Relaxed surfaces of Ti2SnPb3O12 (P-1)

Miller indices refer to the conventional cell with roughly a = 14.5 Å, b = 5.7 Å, c = 5.2 Å, alpha = 90.0°, beta = 90.0°, gamma = 90.0°. A slab's termination, or an adsorbate's site, needn't be the most stable one. Unless it was free, the lattice is the bulk crystal's, which may come from another functional.

A (31-1) slab (96 O, 24 Pb, 8 Sn and 16 Ti atoms), relaxed in r2SCAN+rVV10:
144
Lattice="7.7358 0 0 2.8413 18.6094 0 0 0 26.5777" pbc="T T F"
O 6.382 13.865 7.328
O 7.041 1.578 7.472
O 2.494 2.322 7.799
O 1.775 5.615 7.782
O 5.026 11.174 7.879
O 2.811 8.197 7.988
O 9.671 14.728 7.962
O 8.983 17.479 7.976
O 5.642 8.472 8.172
O 8.153 11.477 8.267
O 4.055 17.807 8.424
Pb 3.096 4.163 8.544
Pb 4.695 13.212 8.455
Ti 2.527 16.391 8.511
Pb 5.455 0.833 8.566
O 4.691 5.743 8.65
O 5.041 3.097 8.697
Ti 1.355 7.094 8.747
Sn 6.556 10.2 8.693
Pb 7.976 13.686 8.668
Pb 0.933 1.325 8.795
O 8.221 8.909 8.793
O 4.414 15.427 8.755
Ti 4.328 7.69 9.019
Pb 2.155 10.29 8.961
Sn 6.347 4.551 9.178
Ti 5.58 16.829 9.209
O 2.882 12.342 9.337
O 3.711 0.001 9.352
O 7.408 6.275 9.445
O 8.031 3.458 9.524
O 7.082 15.748 9.489
O 6.196 12.855 9.917
O 3.805 9.44 9.96
O 6.855 0.85 10.23
O 2.478 6.919 10.159
O 9.944 16.391 10.343
O 2.849 4.092 10.665
O 6.39 10.135 10.719
O 1.862 1.423 10.833
O 8.639 13.758 10.764
O 5.094 7.709 10.89
O 5.2 17.178 10.969
O 9.132 10.802 11.055
O 5.962 4.638 11.153
O 3.861 14.019 11.329
Sn 2.401 12.559 11.444
Pb 8.045 15.813 11.4
Ti 3.269 0.359 11.456
O 4.604 1.712 11.559
Pb 1.001 3.409 11.593
Pb 6.735 6.656 11.585
Ti 4.652 9.558 11.663
O 8.255 8.198 11.816
O 4.133 11.376 11.833
O 7.83 17.92 11.786
Pb 5.691 12.92 11.923
Pb 3.613 16.048 11.919
Ti 6.367 0.681 11.985
O 8.514 5.493 12.123
Ti 7.743 10.026 12.087
Pb 4.313 3.723 12.169
Sn 2.21 6.976 12.152
O 6.363 14.941 12.386
O 2.852 18.134 12.547
O 7.207 2.388 12.583
O 3.231 8.712 12.606
O 3.78 5.809 12.702
O 7.302 11.875 12.754
O 9.519 15.419 12.896
O 6.005 9.44 13.088
O 2.856 0.236 13.274
O 2.466 3.193 13.304
O 2.159 12.598 13.489
O 6.38 6.619 13.682
O 8.597 10.163 13.824
O 4.384 16.229 13.875
O 5.851 1.041 13.994
O 5.312 3.904 14.031
O 4.933 13.326 13.971
O 1.801 7.097 14.191
Sn 5.954 15.062 14.426
Pb 3.851 18.315 14.409
Ti 8.157 12.012 14.491
O 7.386 16.545 14.455
Ti 6.692 2.748 14.593
Pb 4.551 5.99 14.659
Pb 2.473 9.118 14.655
O 4.031 10.662 14.745
O 8.069 4.118 14.792
O 7.645 13.84 14.762
Ti 3.512 12.48 14.915
Pb 4.322 0.02 14.985
O 0.719 1.717 15.018
Pb 9.165 15.382 14.992
Ti 2.054 3.069 15.121
Sn 5.763 9.479 15.133
Pb 7.854 6.225 15.178
O 4.303 8.019 15.249
O 9.937 17.4 15.425
O 6.768 11.236 15.522
O 2.964 4.86 15.609
O 3.46 2.005 15.745
O 3.07 14.329 15.688
O 7.261 8.28 15.814
O 9.51 11.903 15.859
O 5.315 17.946 15.913
O 5.955 5.647 16.235
O 6.203 2.579 16.347
O 5.686 15.119 16.419
O 4.359 12.598 16.618
O 1.968 9.184 16.661
O 1.082 6.29 17.088
O 8.492 15.763 17.132
O 7.869 18.58 17.054
O 1.612 3.428 17.226
O 5.282 9.696 17.241
Ti 2.584 5.209 17.369
Sn 9.553 17.487 17.4
Pb 6.009 11.748 17.617
Ti 3.836 14.349 17.559
Pb 4.39 2.104 17.783
O 3.749 6.611 17.823
O 7.678 13.129 17.785
Ti 6.809 14.944 17.831
O 0.282 0.332 17.881
Pb 7.924 8.352 17.909
Sn 9.343 11.838 17.884
O 3.473 16.295 17.928
Pb 7.603 2.596 18.012
Pb 5.068 17.875 18.034
Ti 5.637 5.647 18.066
Pb 3.469 8.826 18.123
O 4.109 4.231 18.154
O 7.747 10.562 18.311
O 2.522 13.566 18.406
O 6.917 4.559 18.601
O 6.229 7.31 18.615
O 5.353 13.841 18.59
O 3.138 10.864 18.698
O 2.829 1.107 18.779
O 6.389 16.423 18.795
O 6.018 1.851 19.106
O 1.782 8.173 19.25

A (31-1) slab (96 O, 24 Pb, 8 Sn and 16 Ti atoms), relaxed in r2SCAN+rVV10:
144
Lattice="7.7358 0 0 2.8413 18.6094 0 0 0 26.8436" pbc="T T F"
O 7.244 12.271 7.254
O 2.931 15.277 7.576
O 5.734 6.608 7.925
O 2.53 0.759 7.974
O 2.189 12.536 8.049
O 6.068 16.059 7.958
O 3.496 3.371 8.148
O 2.93 9.626 8.168
O 6.296 3.767 8.251
O 1.076 6.677 8.352
O 5.303 10.48 8.497
Ti 3.455 11.532 8.624
Pb 9.08 14.503 8.592
Ti 6.662 12.003 8.748
O 4.836 12.901 8.67
O 8.662 16.882 8.74
Pb 6.711 17.89 8.701
O 5.437 0.944 8.794
Sn 7.174 5.482 8.834
Pb 5.086 8.45 8.756
Ti 2.052 2.208 8.914
O 1.114 4.089 8.899
Pb 8.96 8.743 9.042
Pb 4.533 15.033 8.967
Ti 5.068 2.854 9.136
Pb 2.797 5.325 9.145
Sn 9.938 18.305 9.323
O 7.444 13.74 9.534
O 0.397 1.43 9.607
O 3.458 7.342 9.567
O 8.025 10.686 9.558
O 3.875 17.198 9.679
O 6.944 8.051 9.877
O 4.566 4.636 10.076
O 3.211 2.11 10.31
O 2.727 14.55 10.315
O 3.048 11.423 10.43
O 7.125 5.367 10.845
O 6.457 17.851 10.815
O 5.876 2.881 10.981
O 5.481 15.144 10.968
O 1.658 8.794 11.11
O 6.151 12.28 11.083
O 2.154 5.868 11.24
O 4.67 9.101 11.302
O 9.509 18.383 11.284
Pb 8.836 10.978 11.523
Ti 6.859 13.985 11.551
Sn 3.201 7.621 11.678
O 8.236 15.412 11.701
Pb 4.616 17.12 11.742
Pb 7.421 1.742 11.81
Ti 5.356 4.645 11.789
O 1.23 3.292 11.957
O 4.935 6.515 11.994
Pb 6.522 8.037 11.975
Pb 4.529 11.244 11.952
O 8.649 13.032 11.954
Ti 2.254 14.44 12.082
Ti 8.481 5.106 12.217
O 1.506 0.607 12.272
Sn 2.948 2.069 12.307
Pb 7.907 17.395 12.335
O 7.165 10.023 12.505
O 3.657 13.273 12.637
O 3.047 16.129 12.697
O 3.982 3.817 12.759
O 4.537 0.932 12.854
O 8.052 6.967 12.907
O 2.656 10.556 12.96
O 6.748 4.519 13.168
O 6.486 13.94 13.413
O 6.048 16.913 13.431
O 2.944 7.724 13.676
O 7.036 1.687 13.884
O 1.641 5.276 13.937
O 5.156 11.312 13.99
O 5.711 8.426 14.084
O 9.487 14.724 14.146
O 8.877 17.58 14.207
O 2.528 2.22 14.339
Sn 6.745 10.174 14.537
Pb 4.627 13.458 14.508
Ti 1.212 7.137 14.626
O 8.187 11.636 14.572
O 4.758 5.729 14.85
Ti 2.544 16.412 14.762
Pb 5.163 1 14.892
Pb 3.171 4.207 14.868
O 8.462 8.951 14.887
O 3.885 17.821 14.889
Pb 2.271 10.501 15.034
Ti 4.337 7.599 15.054
Pb 7.918 13.733 15.102
O 4.298 15.441 15.142
Sn 6.492 4.622 15.166
Pb 0.857 1.265 15.32
Ti 5.675 16.867 15.293
O 5.023 3.142 15.542
O 7.539 6.376 15.603
O 3.025 12.469 15.559
O 8.035 3.45 15.733
O 6.383 18.572 15.761
O 3.817 9.363 15.863
O 7.053 15.709 15.875
O 2.568 6.877 15.999
O 6.077 13.001 16.028
O 6.645 0.821 16.414
O 6.482 10.134 16.534
O 9.807 16.303 16.529
O 5.127 7.608 16.768
O 2.748 4.192 16.967
O 9.295 10.813 17.237
O 8.658 13.655 17.164
O 1.667 1.557 17.286
O 6.235 4.901 17.277
O 5.09 17.113 17.31
Sn 2.596 12.548 17.521
Pb 6.896 6.918 17.699
Ti 4.625 9.389 17.707
Pb 0.733 3.501 17.802
O 8.579 8.154 17.945
Ti 7.641 10.035 17.929
Pb 8.001 15.82 17.876
Sn 2.519 6.761 18.01
O 4.256 11.3 18.049
Ti 3.031 0.241 18.095
Pb 4.607 3.793 18.088
Pb 5.823 12.963 18.142
O 3.872 13.971 18.103
Ti 6.237 0.711 18.22
O 7.698 17.952 18.173
O 4.39 1.764 18.347
Pb 3.454 16.35 18.252
O 0.881 5.566 18.491
O 3.396 8.476 18.593
O 6.763 2.617 18.676
O 6.197 8.872 18.695
O 10.345 18.316 18.795
O 3.959 5.636 18.919
O 7.163 11.484 18.87
O 6.466 14.793 18.886
O 9.603 15.576 19.268
O 5.29 18.582 19.59

A (010) slab (48 O, 12 Pb, 4 Sn and 8 Ti atoms), relaxed in r2SCAN+rVV10:
72
Lattice="5.2117 0 0 -0.1824 14.4218 0 0 0 25.2065" pbc="T T F"
O 5.102 3.509 7.239
O 2.677 10.964 7.315
O 2.668 1.02 7.395
O 2.898 6.05 7.553
O 4.82 8.388 7.555
O 4.868 13.388 7.557
Pb 1.229 9.664 8.041
Pb 1.285 4.805 8.075
Ti 1.113 14.395 8.077
Pb 3.957 2.252 8.569
Ti 3.848 7.237 8.662
Sn 3.706 12.133 8.671
O 2.023 13.219 9.101
O 0.53 1.179 9.213
O 0.184 6.173 9.193
O 2.259 8.251 9.18
O 0.048 10.946 9.208
O 2.373 3.486 9.301
O 2.716 10.885 10.143
O 5.014 3.501 10.19
O 2.846 6.208 10.276
O 4.801 8.227 10.279
O 4.444 13.181 10.431
O 3.105 1.235 10.475
Ti 1.213 7.22 10.674
Sn 1.372 2.335 10.81
Pb 1.073 12.073 10.844
Pb 3.931 4.85 11.446
Pb 3.693 9.533 11.505
Ti 3.93 0.026 11.659
O 0.527 5.995 11.893
O 1.888 8.449 11.917
O 0.356 1.035 12.006
O 2.09 13.439 12.041
O 2.285 3.604 12.102
O 0.114 10.748 12.151
O 4.915 3.674 13.055
O 2.745 10.817 13.105
O 2.939 0.983 13.166
O 4.673 13.387 13.201
O 3.142 5.973 13.29
O 4.503 8.427 13.314
Ti 1.099 14.395 13.547
Pb 1.336 4.889 13.701
Pb 1.098 9.571 13.761
Pb 3.956 2.349 14.363
Sn 3.657 12.087 14.396
Ti 3.816 7.202 14.533
O 1.925 13.187 14.731
O 0.586 1.241 14.776
O 0.229 6.194 14.927
O 2.184 8.214 14.931
O 0.015 10.921 15.017
O 2.313 3.537 15.064
O 2.656 10.936 15.906
O 4.982 3.476 15.998
O 2.77 6.171 16.026
O 4.845 8.248 16.014
O 4.5 13.243 15.993
O 3.007 1.203 16.106
Sn 1.324 2.289 16.535
Ti 1.181 7.185 16.545
Pb 1.073 12.169 16.638
Ti 3.916 0.027 17.129
Pb 3.744 9.617 17.131
Pb 3.801 4.758 17.166
O 0.161 1.034 17.649
O 0.209 6.034 17.652
O 2.131 8.371 17.653
O 2.362 13.402 17.812
O 2.352 3.458 17.891
O -0.073 10.913 17.968

A (-311) slab (96 O, 24 Pb, 8 Sn and 16 Ti atoms), relaxed in r2SCAN+rVV10:
144
Lattice="7.7867 0 0 -2.8792 18.5586 0 0 0 26.5199" pbc="T T F"
O -1.207 10.137 7.341
O 3.093 16.517 7.516
O 2.317 4.065 7.739
O 0.218 7.512 7.721
O 3.52 1.631 7.901
O -0.144 17.217 7.862
O 3.278 11.007 7.967
O 3.956 13.744 7.971
O -0.459 4.636 8.061
O 4.684 7.818 8.267
O 1.147 14.057 8.44
Pb 6.393 6.469 8.515
Pb 0.476 9.497 8.494
Ti 2.682 12.651 8.527
Sn 2.116 0.394 8.607
O 0.651 1.929 8.551
Ti 3.786 3.293 8.604
O 4.48 5.222 8.646
Pb 4.669 15.68 8.577
Pb 5.001 10.006 8.666
O 0.794 11.681 8.756
Pb 1.419 16.178 8.778
O -2.577 17.883 8.754
Ti 0.921 3.896 8.895
Pb 6.591 0.813 9.038
Sn 3.159 6.693 9.115
Ti -0.397 13.08 9.23
O 2.3 8.555 9.302
O -1.361 14.838 9.359
O 5.558 2.648 9.489
O 5.886 12.023 9.513
O 2.015 18.232 9.582
O 1.529 5.698 9.777
O 2.672 3.198 10.028
O -0.988 9.125 9.985
O 3.258 15.666 10.221
O 3.026 12.621 10.36
O 2.379 0.378 10.608
O 6.596 6.384 10.654
O 4.344 10.064 10.735
O 0.074 3.953 10.843
O 0.492 16.252 10.85
O 3.857 7.001 11.011
O -0.009 13.407 10.986
O 7.051 1.02 11.128
O 1.21 10.305 11.345
Ti -0.9 15.2 11.447
Sn 6.267 2.901 11.507
Ti 0.567 5.764 11.48
Pb 2.789 8.853 11.487
Pb 4.924 12.06 11.462
O -2.262 16.539 11.549
Pb 1.344 18.251 11.625
O 4.898 4.442 11.715
O 0.927 7.642 11.754
O 5.145 14.148 11.811
Sn -0.481 9.148 11.926
Pb 1.628 12.31 11.922
Ti 3.744 15.527 11.972
Pb 0.877 0.006 12.087
O 4.571 1.769 12.084
Pb 3.04 3.291 12.073
Ti 5.314 6.282 12.07
O -1.21 11.042 12.341
O 2.365 14.379 12.538
O 2.929 17.231 12.543
O 1.986 5.116 12.606
O 1.448 2.041 12.68
O 5.722 8.156 12.724
O -0.775 5.707 12.942
O 3.429 11.627 12.975
O -0.128 18.031 13.248
O -0.473 15.063 13.272
O 6.636 2.909 13.545
O 3.053 8.829 13.578
O 4.343 6.38 13.796
O 0.83 12.494 13.84
O 0.292 9.42 13.914
O 7.7 0.156 13.982
O 4.257 15.863 13.977
O 3.488 3.494 14.179
Ti 4.751 8.254 14.45
Pb -0.762 11.245 14.447
O 5.493 12.766 14.436
Pb 1.401 14.53 14.433
Ti 3.441 17.568 14.548
Pb 0.65 2.226 14.598
Sn 2.759 5.388 14.594
O 4.92 0.388 14.709
O 1.351 6.894 14.766
O 5.167 10.093 14.805
Pb -1.946 14.844 14.895
Pb -0.511 5.683 15.033
Ti 1.711 8.772 15.04
Sn 3.798 11.635 15.013
O 1.661 16.556 14.971
Pb 5.141 2.475 15.058
Ti 0.299 17.894 15.073
O 1.068 4.231 15.175
O 3.014 13.516 15.392
O 2.288 1.129 15.534
O 6.208 7.535 15.509
O 2.205 10.583 15.677
O -1.093 16.842 15.67
O 5.721 4.472 15.784
O 3.469 8.152 15.866
O -0.101 14.158 15.912
O 7.038 1.915 16.16
O 3.928 17.429 16.299
O 3.267 5.411 16.535
O -0.393 11.338 16.492
O 0.749 8.838 16.743
O 5.171 14.862 16.938
O 4.179 2.513 17.007
O 4.507 11.888 17.031
O -0.022 5.981 17.218
O 0.76 18.256 17.161
Ti 2.676 1.456 17.29
Sn -0.881 7.843 17.405
Pb 3.473 13.723 17.482
Ti 1.357 10.64 17.625
Pb -2.02 16.917 17.742
O 1.484 2.855 17.764
O 1.976 15.212 17.766
Pb 5.063 4.53 17.854
O 5.585 9.314 17.874
Ti -1.508 11.243 17.916
Sn 0.162 14.142 17.913
Pb 2.517 17.415 17.943
Ti 7.383 1.885 17.993
Pb 1.802 5.039 18.026
Pb 3.671 8.067 18.005
O 1.627 12.606 17.969
O 1.131 0.479 18.08
O 5.381 6.718 18.253
O 6.109 0.792 18.549
O 2.738 9.9 18.459
O 6.787 3.528 18.552
O -1.242 12.904 18.619
O -0.457 15.877 18.658
O 2.06 7.024 18.799
O -0.039 10.471 18.78
O 4.093 16.577 19.004
O 3.485 4.399 19.179

A (3-10) slab (72 O, 18 Pb, 6 Sn and 12 Ti atoms), relaxed in r2SCAN+rVV10:
108
Lattice="5.2117 0 0 -0.0687 22.4846 0 0 0 24.7686" pbc="T T F"
O 2.011 6.035 7.32
O 0.315 17.111 7.39
O 2.19 20.948 7.446
O 0.049 9.882 7.517
O 0.141 2.257 7.593
O 2.162 13.529 7.645
O 2.75 9.002 8.046
O 4.8 20.078 8.009
O 4.53 4.896 8.138
Pb 3.607 7.016 8.064
Pb 3.909 18.135 8.061
O 2.85 1.448 8.159
O 2.911 16.096 8.232
Pb 3.753 22.018 8.179
O 4.633 12.627 8.295
Ti 3.949 3.128 8.358
Sn 3.749 10.794 8.354
Ti 3.581 14.348 8.424
O 0.426 0.052 9.081
Ti 1.195 1.831 9.074
O 2.137 3.562 9.068
O 0.141 7.387 9.073
O 1.98 11.359 9.112
Ti 1.115 13.083 9.128
O 0.204 14.83 9.123
O 2.163 18.503 9.118
Pb 1.126 5.411 9.233
Sn 1.177 16.623 9.223
Pb 1.061 9.306 9.307
Pb 1.215 20.432 9.335
O 4.762 2.731 9.936
O 2.737 6.634 10.018
O 2.762 13.948 9.99
O 4.856 17.772 9.973
O 2.971 21.401 10.123
O 4.458 10.201 10.167
O 1.879 1.561 10.964
O 0.456 12.756 11.046
O 0.025 5.317 11.086
O 2.108 16.453 11.057
O 2.053 9.126 11.201
O 0.151 20.335 11.208
Pb 3.598 2.529 11.747
O 2.698 4.464 11.796
Sn 3.634 6.356 11.824
Pb 3.882 13.668 11.79
Pb 3.782 17.589 11.802
Ti 3.703 21.192 11.849
O 4.458 0.448 11.906
Ti 3.734 9.929 11.902
O 4.726 15.6 11.876
O 2.715 19.403 11.932
O 4.659 8.115 11.958
O 2.957 11.647 11.991
O 1.89 6.849 12.778
O 0.188 10.381 12.81
O 2.063 21.578 12.836
O 0.121 2.896 12.893
Ti 1.113 8.568 12.867
Sn 1.213 12.141 12.944
O 0.389 18.049 12.862
Ti 1.075 19.789 12.92
Pb 1.065 0.907 12.967
Pb 0.965 4.829 12.979
O 2.149 14.032 12.973
Pb 1.249 15.967 13.022
O 2.794 9.371 13.568
O 4.627 20.646 13.561
O 2.739 2.044 13.712
O 4.391 5.74 13.722
O 4.822 13.179 13.683
O 2.968 16.935 13.805
O 0.389 8.295 14.602
O 1.807 19.58 14.646
O 5.203 0.725 14.795
O 2.085 4.549 14.779
O 2.11 11.862 14.75
O 0.085 15.765 14.833
Pb 3.563 20.549 15.434
Sn 3.67 1.874 15.546
Pb 3.786 9.191 15.462
Pb 3.721 13.085 15.535
O 4.643 3.666 15.645
Ti 3.732 5.413 15.641
O 2.867 7.137 15.656
O 4.706 11.11 15.695
O 2.71 14.934 15.7
Ti 3.652 16.665 15.695
O 4.421 18.444 15.687
O 2.615 22.478 15.651
Ti 1.266 4.149 16.345
Sn 1.098 7.703 16.415
Ti 0.898 15.369 16.41
O 1.936 2.4 16.537
O 0.213 5.869 16.474
O 0.317 13.601 16.631
O 1.997 17.048 16.609
Pb 1.025 18.963 16.589
Pb 0.938 0.361 16.708
O 2.097 9.495 16.723
Pb 1.239 11.481 16.705
O -0.021 20.903 16.76
O 2.684 4.968 17.124
O 4.706 16.239 17.176
O 4.798 8.614 17.252
O 2.588 20.033 17.323
O 4.532 1.385 17.379
O 2.836 12.461 17.448

A (310) slab (72 O, 18 Pb, 6 Sn and 12 Ti atoms), relaxed in r2SCAN+rVV10:
108
Lattice="5.2117 0 0 -0.2961 22.4888 0 0 0 24.8616" pbc="T T F"
O 2.011 5.679 7.42
O 0.139 16.859 7.371
O 0.185 1.886 7.461
O 2.226 13.273 7.606
O 1.987 20.626 7.618
O 0.06 9.424 7.737
O 2.802 2.9 8.104
Pb 3.764 15.851 8.133
Pb 3.805 0.9 8.213
Sn 3.537 4.785 8.247
O 4.861 14 8.185
O 2.845 17.989 8.201
O 4.488 21.456 8.183
O 4.399 6.762 8.261
O 2.782 10.243 8.254
Pb 3.77 12.132 8.306
Ti 3.403 19.785 8.39
Ti 3.867 8.571 8.498
O 2.001 0.375 9.09
O 0.055 4.328 9.09
O 2.057 8.14 9.149
O -0.001 19.344 9.106
Ti 0.923 21.07 9.09
Pb 1.065 6.277 9.242
Ti 1.138 9.852 9.216
O 0.42 11.654 9.215
O 2.053 15.502 9.249
Pb 1.044 17.507 9.272
Pb 1.121 2.477 9.352
Sn 1.221 13.633 9.407
O 4.686 16.286 10.043
O 2.591 20.196 9.962
O 2.683 5.065 10.062
O 4.641 9.005 10.095
O 4.586 1.502 10.166
O 2.901 12.764 10.211
O 1.901 10.06 11.043
O 0.238 21.353 10.97
O 0.138 6.45 11.158
O 0.185 13.767 11.219
O 2.067 17.711 11.181
O 2.159 2.552 11.254
Pb 3.725 20.371 11.781
Ti 3.838 1.742 11.881
Pb 3.71 5.319 11.919
O 2.778 7.353 11.913
Sn 3.59 9.211 11.855
Ti 3.716 12.977 11.906
Pb 3.736 16.556 11.898
O 4.733 18.509 11.904
O 2.883 22.457 11.939
O 4.809 3.507 11.976
O 4.36 11.195 11.965
O 2.711 14.737 11.989
O 0.258 1.331 12.886
O 1.888 4.87 12.923
O 2.06 12.59 12.872
O 0.411 16.132 12.897
O 1.993 19.974 12.949
Pb 1.061 22.008 12.942
Ti 1.229 3.096 12.981
O 0.038 8.818 12.957
Pb 1.035 10.77 12.964
Ti 1.055 14.349 12.956
Sn 1.181 18.115 13.006
Pb 1.046 6.956 13.08
O 2.908 2.286 13.607
O 4.586 13.56 13.642
O 2.704 9.616 13.68
O 4.634 20.877 13.703
O 2.87 17.267 13.818
O 4.533 5.973 13.892
O 0.481 3.336 14.696
O 1.87 14.563 14.65
O 0.085 11.041 14.819
O 0.13 18.322 14.767
O 2.088 22.262 14.799
O 2.18 7.131 14.9
Pb 3.946 2.361 15.51
Sn 3.55 13.694 15.455
Pb 3.727 9.82 15.59
O 2.718 11.825 15.612
O 4.351 15.672 15.646
Ti 3.633 17.474 15.646
Pb 3.706 21.049 15.62
O 2.714 19.187 15.712
O 5.012 0.51 15.772
O 3.066 4.463 15.771
Ti 3.848 6.256 15.772
O 4.772 7.983 15.755
Ti 0.904 18.755 16.363
Ti 1.368 7.542 16.472
Sn 1.53 0.053 16.614
Pb 1.262 3.938 16.648
Pb 1.001 15.195 16.556
O 1.989 17.083 16.608
O 0.372 20.565 16.601
O 0.283 5.871 16.678
O 1.926 9.337 16.661
Pb 1.007 11.476 16.728
O -0.09 13.326 16.676
O 2.265 1.938 16.757
O 4.711 17.903 17.124
O 2.784 6.701 17.243
O 2.545 14.054 17.255
O 4.882 2.952 17.401
O 2.76 21.648 17.441
O 4.632 10.467 17.491

A (210) slab (72 O, 18 Pb, 6 Sn and 12 Ti atoms), relaxed in r2SCAN+rVV10:
108
Lattice="5.2117 0 0 -0.2582 18.4485 0 0 0 28.2076" pbc="T T F"
O 1.62 10.597 7.045
O 2.923 7.173 7.529
O 0.38 0.691 7.626
O 4.845 15.951 7.651
Pb 1.738 8.773 7.897
O 0.762 13.527 7.951
Pb 3.904 17.741 8.095
Ti 0.819 11.804 8.277
O 2.355 4.279 8.619
O 4.479 10.934 8.571
O 3.156 1.5 8.669
O 2.013 17.187 8.781
Sn 1.058 15.31 8.869
Ti 3.732 3.185 9.147
O 4.844 4.939 9.237
O 0.187 8.071 9.152
Pb 3.737 6.693 9.449
O 2.826 14.53 9.474
Pb 1.353 0.773 9.551
O 0.32 2.693 9.789
O 1.837 11.562 9.805
O 2.735 8.868 9.876
Ti 1.252 4.375 10.14
O 4.727 17.866 10.075
Sn 3.635 10.691 10.347
O 1.925 6.197 10.484
O 0.14 15.184 10.692
O 2.904 3.335 10.779
O 4.398 12.538 10.9
Ti 3.623 14.344 11.032
Pb 1.092 8.131 11.231
O 0.033 9.968 11.388
O 2.316 0.591 11.486
O 4.458 7.057 11.578
O 2.698 15.985 11.7
Pb 1.009 11.911 11.888
Pb 3.742 17.775 11.93
O 0.535 4.274 12.003
O 2.033 13.695 12.057
O 2.673 10.556 12.186
O 5.021 1.233 12.333
Pb 4.026 3.077 12.545
Ti 1.011 15.375 12.559
O 0.406 17.15 12.843
O 2.154 7.859 13.031
O 4.607 14.462 13.015
O 3.175 5.119 13.159
Sn 1.41 0.633 13.443
Ti 3.825 6.864 13.35
O 2.291 2.485 13.652
O 0.032 11.677 13.727
O 4.749 8.569 13.932
O 2.883 18.113 13.933
Pb 1.368 4.484 14.081
Pb 3.623 10.378 14.127
O 0.242 6.293 14.276
O 1.85 15.198 14.275
O 4.959 3.185 14.481
O 2.701 12.377 14.556
Sn 3.581 14.229 14.764
Ti 1.166 7.998 14.857
O 1.816 9.743 15.049
O 0.384 0.4 15.193
O 2.838 7.003 15.176
O 4.327 16.161 15.364
Ti 3.722 17.935 15.649
Pb 0.966 11.785 15.663
O -0.03 13.629 15.875
O 2.318 4.306 16.022
O 2.958 1.168 16.15
O 4.457 10.588 16.204
Pb 3.982 2.951 16.319
Pb 0.991 15.535 16.277
O 2.036 17.326 16.508
O 0.533 7.805 16.63
O 2.675 14.271 16.721
O 4.958 4.894 16.819
Pb 3.899 6.732 16.976
Ti 1.369 0.518 17.176
O 0.594 2.324 17.307
O 2.087 11.527 17.428
O 4.593 18.126 17.516
O 3.067 8.665 17.723
Sn 1.356 4.171 17.86
Ti 3.74 10.488 18.067
O 0.006 15.445 18.133
O 2.256 5.994 18.332
O 3.154 3.3 18.402
O 4.671 12.169 18.419
O 2.165 0.332 18.733
Pb 3.638 14.089 18.656
Pb 1.254 8.169 18.758
O 0.148 9.923 18.971
O 4.805 6.791 19.055
Ti 1.259 11.677 19.061
Sn 3.676 18.001 19.339
O 2.72 16.123 19.426
O 1.835 13.363 19.538
O 0.513 3.928 19.637
O 2.636 10.583 19.589
Ti 4.172 3.058 19.931
Pb 0.829 15.57 20.113
O 4.23 1.335 20.256
Pb 3.253 6.089 20.311
O 4.611 14.172 20.581
O -0.112 17.36 20.557
O 2.069 7.689 20.679
O 3.372 4.265 21.162

A (1-10) slab (48 O, 12 Pb, 4 Sn and 8 Ti atoms), relaxed in r2SCAN+rVV10:
72
Lattice="5.2117 0 0 -0.1445 15.5252 0 0 0 27.0834" pbc="T T F"
O -0.005 5.432 7.273
O 0.617 2.338 8.108
Pb 4.312 3.677 8.18
O 2.99 7.594 8.39
Pb 1.449 6.235 8.492
O 2.482 4.39 8.824
O 3.205 1.891 9.328
O 4.821 9.652 9.259
Ti 3.883 8.206 9.923
Sn 1.464 2.754 9.963
O -0.004 4.221 10.047
O 0.219 7.023 9.998
O 2.666 12.029 9.959
O 2.155 14.869 10.037
Pb 1.193 10.637 10.19
Ti 3.754 0.389 10.314
O 0.374 1.181 10.73
O 2.254 8.911 10.757
O 2.818 6.559 10.92
O 4.627 14.316 11.014
O 2.313 3.558 11.644
Ti 1.103 15.146 11.563
Pb 3.96 4.938 11.656
Ti 1.204 7.419 11.74
O -0.072 11.458 11.662
Sn 3.532 12.699 11.703
O 4.782 8.494 11.785
O 2.932 0.799 11.88
O 1.847 13.602 12.391
O 0.537 5.842 12.47
O 2.595 11.012 12.612
O 4.909 3.227 12.732
O 0.691 0.302 13.396
O 1.91 8.086 13.358
Pb 3.653 9.307 13.413
Pb 4.116 1.434 13.519
Pb 0.913 11.962 13.565
Pb 1.376 4.089 13.67
O 3.12 5.31 13.725
O 4.339 13.094 13.687
O 0.12 10.169 14.351
O 2.434 2.383 14.472
O 4.492 7.554 14.614
O 3.038 15.319 14.693
O 2.098 12.597 15.204
O 0.247 4.901 15.299
Ti 3.825 5.977 15.343
Sn 1.497 0.697 15.38
O 5.102 1.938 15.422
Pb 1.069 8.458 15.428
O 2.716 9.838 15.439
Ti 3.782 13.775 15.521
O 0.258 14.605 16.07
O 2.211 6.836 16.163
O 2.776 4.485 16.326
O 4.655 12.215 16.353
Ti 1.275 13.007 16.77
Pb 3.836 2.759 16.894
O 5.033 9.175 17.037
O 2.73 14.053 17.046
O 2.363 1.367 17.124
O 4.81 6.373 17.085
Sn 3.565 10.642 17.121
Ti 1.146 5.189 17.16
O 0.208 3.744 17.825
O 1.824 11.505 17.756
O 2.547 9.006 18.259
Pb 3.58 7.161 18.591
O 2.039 5.802 18.693
Pb 0.717 9.719 18.904
O 4.412 11.057 18.976
O 5.035 7.964 19.811
